Relaxed crystal structures

V2C (Pbcn), relaxed in LDA:
{"group": "Pbcn", "cell": {"a": 4.469, "b": 5.633, "c": 4.944}, "sites": [["V", "8d", 0.2449, 0.118, 0.0763], ["C", "4c", 0, 0.3733, 0.25]]}
